Relaxed point defects in LiMgSb (F-43m)

Each is one defect in a periodic cell, named by the atoms that it adds and removes. Nearby atoms may have rearranged, and its site needn't be the most stable one. Unless it was free, the lattice is the bulk crystal's, which may come from another functional.

One interstitial H atom (HLi4Mg4Sb4, net moment 0.9 μB), relaxed in r2SCAN+rVV10 with the lattice free:
13
Lattice="0.0559 -0.0059 -6.6284 6.6509 0.0119 -0.0559 -0.0119 -6.6201 -0.0059" pbc="T T T"
Sb 4.975 -1.641 -5.145
Sb 1.644 -4.958 -4.916
Mg 3.372 -3.267 -3.394
Li 6.628 -3.255 -3.425
Li 3.359 -0.008 -3.417
Mg 6.618 -0.048 -3.421
Sb 5.042 -4.951 -1.796
Sb 1.665 -1.656 -1.745
H 2.034 -4.936 -0.601
Mg 3.255 -6.52 -0.176
Li 3.249 -3.399 -0.164
Li -0.008 -6.61 -0.078
Mg 0.011 -3.311 -0.079
